Relaxed structures: R-3m Sr3P2O8(0001) on F-43m CdTe(111)B

3 cells of Sr3P2O8(0001) on 4 of CdTe(111)B, with [1-100] along [10-1]; the film is strained by −0.6% and −0.6% in the plane and +0.6% along its normal. The learned potential PET-MAD placed the film on the substrate, for up to three pairs of terminations. DFT then relaxed up to 6 Å on each side of the interface, with the rest of the substrate held and the rest of the film rigid, and the same atoms of each slab alone.

The interface (24 Cd, 72 O, 18 P, 27 Sr and 24 Te atoms), relaxed in r2SCAN+rVV10:
165
Lattice="9.2304 0 0 4.6152 7.9938 0 0 0 53.76" pbc="T T F"
Te 2.317 1.34 6.945
Te 6.928 1.641 6.919
Cd 11.536 4.221 6.897
Te 4.873 5.19 6.914
Te 8.969 5.186 6.91
Cd 9.428 7.893 6.896
Cd 13.668 7.9 6.896
Cd 6.924 1.347 9.743
Cd 4.63 5.322 9.739
Cd 9.219 5.322 9.736
Cd 2.31 1.333 9.789
Te 4.615 2.665 10.711
Te 9.23 2.665 10.711
Te 6.923 6.662 10.711
Te 11.538 6.662 10.711
Cd 4.615 2.665 13.537
Cd 9.23 2.665 13.537
Cd 6.923 6.662 13.537
Cd 11.538 6.662 13.537
Te 0 0 14.479
Te 4.615 0 14.479
Te 2.308 3.997 14.479
Te 6.923 3.997 14.479
Cd 0 0 17.306
Cd 4.615 0 17.306
Cd 2.308 3.997 17.306
Cd 6.923 3.997 17.306
Te 2.308 1.332 18.248
Te 6.923 1.332 18.248
Te 4.615 5.329 18.248
Te 9.23 5.329 18.248
Cd 2.308 1.332 21.074
Cd 6.923 1.332 21.074
Cd 4.615 5.329 21.074
Cd 9.23 5.329 21.074
Te 9.234 2.657 21.946
Te 6.913 6.655 21.959
Te 11.537 6.667 21.956
Te 4.613 2.662 22.131
Cd 9.252 2.482 24.73
Cd 11.645 6.732 24.749
Cd 6.816 6.687 24.751
Cd 4.625 2.604 25.02
Te 7.063 3.989 25.797
Te 11.448 4.062 25.759
Te 9.199 7.83 25.808
Te 4.62 7.961 25.982
Cd 9.251 5.152 27.539
Sr 2.937 0.029 28.813
Sr 7.625 2.224 28.799
Sr 3.364 5.183 28.808
O 9.862 3.705 29.208
O 7.717 5.342 29.229
O 10.196 6.391 29.197
O 5.378 0.925 29.326
O 2.926 2.625 29.31
O 5.633 3.89 29.308
O 5.482 6.39 29.339
O 0.834 1.248 29.376
O 12.228 7.786 29.377
P 10.708 2.567 29.831
P 6.297 5.179 29.824
P 10.763 7.686 29.832
O 7.663 2.409 31.198
Sr 4.643 2.489 31.228
O 3.198 5.138 31.206
O 7.662 7.891 31.208
Sr 9.265 5.142 31.292
Sr 4.66 7.789 31.277
O 10.685 2.694 31.358
O 6.387 5.157 31.355
O 10.664 7.583 31.358
P 7.701 2.457 32.73
P 3.132 5.136 32.739
P 7.709 7.834 32.74
O 8.435 3.716 33.242
O 10.905 5.143 33.249
O 8.432 6.566 33.244
O 3.834 1.089 33.265
O 8.428 1.201 33.262
O 6.251 2.467 33.264
O 3.847 3.874 33.268
O 3.856 6.392 33.276
O 6.262 7.834 33.284
Sr 1.567 2.477 33.791
Sr 6.183 5.142 33.791
Sr 10.798 7.806 33.791
Sr 4.643 2.478 35.368
Sr 9.258 5.142 35.368
Sr 4.643 7.807 35.368
O 2.4 1.085 35.904
O 6.972 1.23 35.904
O 9.175 2.454 35.901
O 7.015 3.749 35.904
O 2.357 3.895 35.904
O 4.56 5.119 35.901
O 11.63 6.414 35.904
O 6.972 6.559 35.904
O 9.175 7.783 35.901
P 7.721 2.478 36.429
P 3.106 5.142 36.429
P 7.721 7.807 36.429
O 4.647 2.48 37.82
O 9.262 5.145 37.82
O 4.647 7.81 37.82
Sr 1.566 2.477 37.889
Sr 6.181 5.141 37.889
Sr 10.796 7.806 37.889
O 7.723 2.478 37.958
O 3.108 5.143 37.958
O 7.723 7.807 37.958
P 4.645 2.478 39.349
P 9.26 5.143 39.349
P 4.645 7.808 39.349
O 0.778 1.06 39.878
O 5.35 1.206 39.875
O 3.19 2.502 39.874
O 5.393 3.725 39.878
O 9.965 3.871 39.875
O 7.806 5.167 39.874
O 10.008 6.389 39.878
O 5.35 6.535 39.875
O 12.421 7.832 39.874
Sr 7.721 2.477 40.411
Sr 3.106 5.142 40.411
Sr 7.721 7.806 40.411
Sr 1.566 2.478 41.989
Sr 6.182 5.142 41.989
Sr 10.797 7.807 41.989
O 8.537 1.077 42.504
O 3.91 1.222 42.508
O 6.098 2.472 42.505
O 3.922 3.741 42.504
O 8.525 3.886 42.508
O 10.713 5.136 42.505
O 8.537 6.406 42.504
O 3.91 6.551 42.508
O 6.098 7.801 42.505
P 4.644 2.479 43.019
P 9.259 5.143 43.019
P 4.644 7.808 43.019
O 1.57 2.489 44.421
O 6.185 5.154 44.421
O 10.8 7.819 44.421
Sr 7.719 2.473 44.546
Sr 3.104 5.137 44.546
Sr 7.719 7.802 44.546
O 4.645 2.483 44.552
O 9.26 5.148 44.552
O 4.645 7.812 44.552
P 1.568 2.48 45.963
P 6.183 5.145 45.963
P 10.798 7.809 45.963
O 6.919 1.055 46.508
O 2.273 1.219 46.496
O 9.354 2.495 46.499
O 2.304 3.719 46.508
O 6.889 3.883 46.496
O 4.738 5.16 46.499
O 6.919 6.384 46.508
O 11.504 6.548 46.496
O 9.354 7.824 46.499
Sr 4.644 2.478 46.872
Sr 9.259 5.143 46.872
Sr 4.644 7.807 46.872

The strained slab of R-3m Sr3P2O8(0001) alone (72 O, 18 P and 27 Sr atoms), relaxed in r2SCAN+rVV10:
117
Lattice="9.2304 0 0 4.6152 7.9938 0 0 0 32" pbc="T T F"
Sr 7.722 2.474 7.02
Sr 3.107 5.14 7.021
Sr 7.723 7.803 7.021
O 5.458 1.057 7.379
O 0.855 1.221 7.367
O 3.015 2.482 7.391
O 10.073 3.722 7.378
O 5.47 3.886 7.369
O 7.629 5.147 7.389
O 5.457 6.386 7.383
O 10.085 6.55 7.372
O 12.245 7.811 7.39
P 1.566 2.473 7.919
P 6.183 5.137 7.92
P 10.798 7.803 7.92
Sr 4.657 2.481 9.347
O 7.711 2.467 9.335
O 3.094 5.13 9.335
Sr 9.27 5.142 9.347
Sr 4.657 7.813 9.347
O 7.708 7.796 9.335
O 1.549 2.464 9.459
O 6.17 5.126 9.46
O 10.784 7.797 9.461
P 7.72 2.473 10.87
P 3.104 5.137 10.87
P 7.719 7.802 10.87
O 3.838 1.067 11.374
O 8.444 1.211 11.381
O 6.266 2.479 11.386
O 8.453 3.732 11.375
O 3.828 3.875 11.381
O 10.881 5.144 11.386
O 3.838 6.396 11.374
O 8.444 6.54 11.38
O 6.266 7.808 11.387
Sr 1.567 2.474 11.902
Sr 6.183 5.139 11.902
Sr 10.798 7.803 11.902
Sr 4.643 2.474 13.479
Sr 9.258 5.139 13.479
Sr 4.643 7.804 13.479
O 2.4 1.081 14.014
O 6.972 1.227 14.015
O 9.175 2.451 14.012
O 7.015 3.746 14.014
O 2.357 3.892 14.015
O 4.56 5.116 14.012
O 11.63 6.411 14.014
O 6.972 6.556 14.015
O 9.175 7.78 14.012
P 7.721 2.474 14.54
P 3.106 5.139 14.54
P 7.721 7.803 14.54
O 4.647 2.477 15.931
O 9.262 5.142 15.931
O 4.647 7.806 15.931
Sr 1.566 2.474 16
Sr 6.181 5.138 16
Sr 10.796 7.803 16
O 7.723 2.475 16.069
O 3.108 5.14 16.069
O 7.723 7.804 16.069
P 4.645 2.475 17.46
P 9.26 5.14 17.46
P 4.645 7.804 17.46
O 0.778 1.057 17.989
O 5.35 1.203 17.986
O 3.19 2.499 17.985
O 5.393 3.722 17.989
O 9.965 3.868 17.986
O 7.806 5.164 17.985
O 10.008 6.386 17.989
O 5.35 6.532 17.986
O 12.421 7.828 17.985
Sr 7.721 2.474 18.523
Sr 3.106 5.139 18.523
Sr 7.721 7.803 18.523
Sr 1.566 2.474 20.1
Sr 6.182 5.139 20.1
Sr 10.797 7.804 20.1
O 8.538 1.073 20.615
O 3.91 1.218 20.619
O 6.098 2.469 20.616
O 3.922 3.738 20.615
O 8.525 3.883 20.619
O 10.713 5.133 20.616
O 8.538 6.403 20.615
O 3.91 6.548 20.619
O 6.098 7.798 20.616
P 4.644 2.475 21.13
P 9.259 5.14 21.13
P 4.644 7.805 21.13
O 1.57 2.486 22.532
O 6.185 5.151 22.532
O 10.801 7.816 22.532
O 4.645 2.48 22.663
Sr 7.72 2.469 22.657
Sr 3.104 5.134 22.657
O 9.26 5.144 22.663
O 4.645 7.809 22.663
Sr 7.72 7.799 22.657
P 1.568 2.477 24.074
P 6.183 5.141 24.074
P 10.798 7.806 24.074
O 6.919 1.052 24.619
O 2.274 1.216 24.607
O 9.354 2.492 24.61
O 2.304 3.716 24.619
O 6.889 3.88 24.607
O 4.739 5.156 24.61
O 6.919 6.381 24.619
O 11.504 6.545 24.607
O 9.354 7.821 24.61
Sr 4.644 2.475 24.983
Sr 9.259 5.139 24.983
Sr 4.644 7.804 24.983

The interface (24 Cd, 72 O, 18 P, 27 Sr and 24 Te atoms), relaxed in r2SCAN+rVV10:
165
Lattice="9.2304 0 0 4.6152 7.9938 0 0 0 57.6" pbc="T T F"
Te 2.314 3.997 7.228
Cd 2.31 1.56 8.915
Cd 4.422 5.212 8.923
Cd 9.438 5.22 8.924
Te 6.926 6.665 9.579
Cd 6.931 1.343 10.032
Te 4.593 2.676 10.242
Te 9.264 2.684 10.24
Te 11.545 6.642 10.239
Cd 4.615 2.665 13.011
Cd 9.23 2.665 13.011
Cd 6.923 6.662 13.011
Cd 11.538 6.662 13.011
Te 0 0 13.954
Te 4.615 0 13.954
Te 2.308 3.997 13.954
Te 6.923 3.997 13.954
Cd 0 0 16.78
Cd 4.615 0 16.78
Cd 2.308 3.997 16.78
Cd 6.923 3.997 16.78
Te 2.308 1.332 17.722
Te 6.923 1.332 17.722
Te 4.615 5.329 17.722
Te 9.23 5.329 17.722
Cd 2.308 1.332 20.548
Cd 6.923 1.332 20.548
Cd 4.615 5.329 20.548
Cd 9.23 5.329 20.548
Te 4.615 2.665 21.49
Te 9.23 2.665 21.49
Te 6.923 6.662 21.49
Te 11.538 6.662 21.49
Cd 4.662 2.649 24.317
Cd 9.236 2.68 24.318
Cd 6.938 6.637 24.31
Cd 11.551 6.664 24.308
Te 6.939 3.994 25.225
Te 0.032 0.005 25.256
Te 2.336 3.975 25.258
Te 9.225 7.985 25.289
Cd 6.941 4.01 28.042
Cd 11.505 4.605 28
Cd 13.384 7.606 28.001
Cd 9.811 7.696 28.043
Te 7.033 1.407 29.176
Te 4.673 5.212 29.252
Te 9.155 5.305 29.262
Sr 5.709 1.288 32.43
Sr 10.33 3.97 32.431
Sr 5.7 6.63 32.429
O 8.072 0.043 32.795
O 1.001 1.304 32.769
O 8.061 2.549 32.784
O 3.452 2.709 32.776
O 5.612 3.97 32.766
O 3.437 5.21 32.814
O 8.061 5.372 32.804
O 10.228 6.63 32.79
O 8.057 7.873 32.761
P 8.791 1.301 33.32
P 4.174 3.957 33.324
P 8.781 6.631 33.323
O 10.332 3.973 34.746
O 5.71 6.628 34.746
Sr 2.633 1.291 34.75
O 5.728 1.297 34.751
Sr 7.233 3.95 34.753
Sr 11.857 6.637 34.758
O 8.805 1.308 34.862
O 4.199 3.933 34.864
O 8.778 6.661 34.864
P 5.714 1.298 36.285
P 10.327 3.965 36.28
P 5.711 6.627 36.281
O 6.444 0.04 36.799
O 4.256 1.292 36.789
O 6.435 2.56 36.8
O 1.829 2.705 36.788
O 8.87 3.958 36.788
O 11.05 5.227 36.796
O 6.444 5.369 36.791
O 4.255 6.62 36.791
O 6.433 7.891 36.793
Sr 8.789 1.298 37.31
Sr 4.173 3.963 37.31
Sr 8.789 6.627 37.31
Sr 2.634 1.298 38.888
Sr 7.249 3.962 38.888
Sr 11.864 6.627 38.888
O 5.005 0.026 39.423
O 7.166 1.321 39.421
O 4.963 2.545 39.424
O 9.621 2.691 39.423
O 2.55 3.986 39.421
O 9.578 5.21 39.424
O 5.005 5.355 39.423
O 7.166 6.65 39.421
O 4.963 7.875 39.424
P 5.712 1.298 39.949
P 10.327 3.963 39.949
P 5.712 6.627 39.949
O 2.638 1.295 41.34
O 7.253 3.96 41.34
O 11.868 6.624 41.34
Sr 8.787 1.299 41.409
Sr 4.171 3.963 41.409
Sr 8.787 6.628 41.409
O 5.714 1.297 41.478
O 10.329 3.962 41.478
O 5.714 6.626 41.478
P 2.635 1.297 42.869
P 7.251 3.962 42.869
P 11.866 6.626 42.869
O 3.384 0.051 43.397
O 1.181 1.273 43.394
O 3.341 2.569 43.395
O 7.999 2.715 43.397
O 5.796 3.938 43.394
O 7.956 5.234 43.395
O 3.384 5.38 43.397
O 10.411 6.602 43.394
O 12.571 7.899 43.395
Sr 5.712 1.298 43.931
Sr 10.327 3.963 43.931
Sr 5.712 6.627 43.931
Sr 8.787 1.298 45.509
Sr 4.172 3.962 45.509
Sr 8.787 6.627 45.509
O 1.913 0.034 46.024
O 4.089 1.304 46.024
O 1.901 2.554 46.027
O 6.528 2.699 46.024
O 8.704 3.968 46.024
O 6.516 5.218 46.027
O 11.143 5.363 46.024
O 4.089 6.633 46.024
O 11.131 7.883 46.027
P 2.635 1.297 46.538
P 7.25 3.961 46.538
P 11.865 6.626 46.538
O 8.791 1.286 47.941
O 4.176 3.951 47.941
O 8.791 6.615 47.941
O 2.635 1.292 48.072
Sr 5.71 1.303 48.065
O 7.251 3.957 48.072
Sr 10.325 3.967 48.065
Sr 5.71 6.632 48.065
O 11.866 6.622 48.072
P 8.789 1.295 49.483
P 4.174 3.96 49.483
P 8.789 6.625 49.483
O 0.295 0.056 50.027
O 7.344 1.281 50.019
O 9.495 2.557 50.016
O 4.91 2.721 50.027
O 2.729 3.945 50.019
O 4.879 5.221 50.016
O 9.525 5.385 50.027
O 7.344 6.61 50.019
O 9.495 7.886 50.016
Sr 2.635 1.298 50.391
Sr 7.25 3.962 50.391
Sr 11.865 6.627 50.391
